Relaxed structures from a DFT study of these cases:
- rutile TiO2 with 3 Ga for Ti and 3 Ta for Ti in 8 formula units; one quasi-random cell, stress-free
- anatase TiO2 with 3 Ga for Ti and 3 Ta for Ti in 8 formula units; one quasi-random cell, stress-free
- α-PbO2-type TiO2 with 3 Ga for Ti and 3 Ta for Ti in 8 formula units; one quasi-random cell, stress-free

They can include metastable forms, forms that only their symmetry keeps from distorting, and reference structures, such as a clean host or a free molecule. Many lattices were held, and may come from another functional. Learned potentials proposed many of the starting structures, and made any amorphous part.

A crystal, started in the rutile structure (Ga3Ta3Ti2O16), relaxed in PBEsol with the lattice free:
{"group": "Imm2", "cell": {"a": 6.532, "b": 6.594, "c": 12.017}, "sites": [["Ga", "2a", 0, 0, 0.4973], ["Ga", "2b", 0, 0.5, 0.3774], ["Ga", "2b", 0, 0.5, 0.6193], ["O", "4c", 0.1941, 0.5, 0.0012], ["O", "4c", 0.1957, 0.5, 0.2479], ["O", "4c", 0.1976, 0.5, 0.7508], ["O", "4c", 0.2006, 0.5, 0.4981], ["O", "4d", 0, 0.1948, 0.8743], ["O", "4d", 0, 0.197, 0.3727], ["O", "4d", 0, 0.1994, 0.1268], ["O", "4d", 0, 0.2001, 0.6252], ["Ta", "2a", 0, 0, 0.0105], ["Ta", "2a", 0, 0, 0.7398], ["Ta", "2b", 0, 0.5, 0.8734], ["Ti", "2a", 0, 0, 0.2653], ["Ti", "2b", 0, 0.5, 0.1285]]}

A crystal, started in the rutile structure (Ga3Ta3Ti2O16), relaxed in r2SCAN+rVV10 with the lattice free:
{"group": "Imm2", "cell": {"a": 6.512, "b": 6.571, "c": 12.028}, "sites": [["Ga", "2a", 0, 0, 0.4971], ["Ga", "2b", 0, 0.5, 0.3776], ["Ga", "2b", 0, 0.5, 0.6191], ["O", "4c", 0.1945, 0.5, 0.0011], ["O", "4c", 0.1958, 0.5, 0.2485], ["O", "4c", 0.1973, 0.5, 0.7504], ["O", "4c", 0.2003, 0.5, 0.4982], ["O", "4d", 0, 0.1949, 0.8743], ["O", "4d", 0, 0.1972, 0.3733], ["O", "4d", 0, 0.1994, 0.1269], ["O", "4d", 0, 0.2001, 0.6247], ["Ta", "2a", 0, 0, 0.0102], ["Ta", "2a", 0, 0, 0.7392], ["Ta", "2b", 0, 0.5, 0.8734], ["Ti", "2a", 0, 0, 0.2654], ["Ti", "2b", 0, 0.5, 0.1286]]}

A crystal, started in the rutile structure (Ga3Ta3Ti2O16), relaxed in LDA with the lattice free:
{"group": "Imm2", "cell": {"a": 6.478, "b": 6.535, "c": 11.933}, "sites": [["Ga", "2a", 0, 0, 0.497], ["Ga", "2b", 0, 0.5, 0.3774], ["Ga", "2b", 0, 0.5, 0.619], ["O", "4c", 0.1947, 0.5, 0.0015], ["O", "4c", 0.1955, 0.5, 0.2485], ["O", "4c", 0.1978, 0.5, 0.7501], ["O", "4c", 0.2003, 0.5, 0.4979], ["O", "4d", 0, 0.1948, 0.8744], ["O", "4d", 0, 0.1977, 0.373], ["O", "4d", 0, 0.1997, 0.1277], ["O", "4d", 0, 0.201, 0.6245], ["Ta", "2a", 0, 0, 0.0105], ["Ta", "2a", 0, 0, 0.7395], ["Ta", "2b", 0, 0.5, 0.8733], ["Ti", "2a", 0, 0, 0.2649], ["Ti", "2b", 0, 0.5, 0.1286]]}

A crystal, started in the columbite structure (3 Ga, 16 O, 3 Ta and 2 Ti atoms), relaxed in PBEsol with the lattice free:
24
Lattice="0.0158 -0.0005 4.9409 4.618 5.5547 0.0141 -4.6368 5.5703 -0.0151" pbc="T T T"
O -1.278 7.721 0.35
O -1.299 2.167 0.364
O -1.089 4.912 0.357
O 3.541 4.946 0.432
Ta -0.037 1.06 1.247
Ga 2.236 3.665 1.226
Ga 0.05 6.516 1.236
Ta -2.26 3.783 1.303
O 1.234 2.133 2.105
O 1.052 4.922 2.094
O -3.61 4.976 2.079
O 1.251 7.767 2.062
O -1.093 6.251 2.836
O -1.296 8.975 2.841
O -1.235 3.441 2.862
O 3.567 6.177 2.891
Ti 0.211 4.668 3.71
Ga 2.207 7.383 3.679
Ti -2.187 7.338 3.753
Ta -0.112 10.108 3.751
O 1.249 3.407 4.527
O 1.046 6.175 4.539
O -3.595 6.195 4.554
O 1.223 9.003 4.569

A crystal, started in the columbite structure (3 Ga, 16 O, 3 Ta and 2 Ti atoms), loosely relaxed in r2SCAN+rVV10 with the lattice free:
24
Lattice="0.0152 0.0007 4.9369 4.6064 5.5425 0.0149 -4.6253 5.5581 -0.0133" pbc="T T T"
O -1.295 2.163 0.361
O -1.088 4.91 0.363
O 3.528 4.933 0.435
O -1.267 7.709 0.353
Ta -0.038 1.061 1.249
Ga 2.229 3.662 1.226
Ga 0.048 6.499 1.234
Ta -2.255 3.772 1.301
O 1.232 2.133 2.101
O 1.054 4.915 2.091
O -3.601 4.964 2.082
O 1.244 7.747 2.062
O -1.092 6.229 2.835
O -1.292 8.955 2.837
O -1.231 3.425 2.857
O 3.553 6.166 2.891
Ti 0.209 4.663 3.706
Ga 2.201 7.369 3.675
Ti -2.179 7.324 3.754
Ta -0.116 10.085 3.754
O 1.242 3.399 4.53
O 1.048 6.166 4.538
O -3.585 6.18 4.557
O 1.222 8.982 4.561

A crystal, started in the columbite structure (3 Ga, 16 O, 3 Ta and 2 Ti atoms), loosely relaxed in LDA with the lattice free:
24
Lattice="0.0197 0.0002 4.8985 4.5869 5.4904 0.0185 -4.6079 5.5077 -0.018" pbc="T T T"
O -1.079 4.872 0.337
O -1.258 7.647 0.341
O -1.297 2.151 0.355
O 3.51 4.895 0.443
Ta -0.043 1.06 1.242
Ga 2.222 3.625 1.217
Ga 0.054 6.45 1.222
Ta -2.245 3.757 1.293
O 1.237 2.111 2.1
O -3.595 4.927 2.067
O 1.048 4.87 2.068
O 1.24 7.685 2.051
O -1.214 3.386 2.836
O -1.086 6.162 2.797
O -1.294 8.862 2.807
O 3.539 6.102 2.88
Ti 0.209 4.611 3.673
Ti -2.176 7.246 3.719
Ga 2.199 7.299 3.651
Ta -0.118 9.978 3.728
O 1.244 3.356 4.492
O -3.568 6.118 4.518
O 1.043 6.106 4.498
O 1.227 8.896 4.539
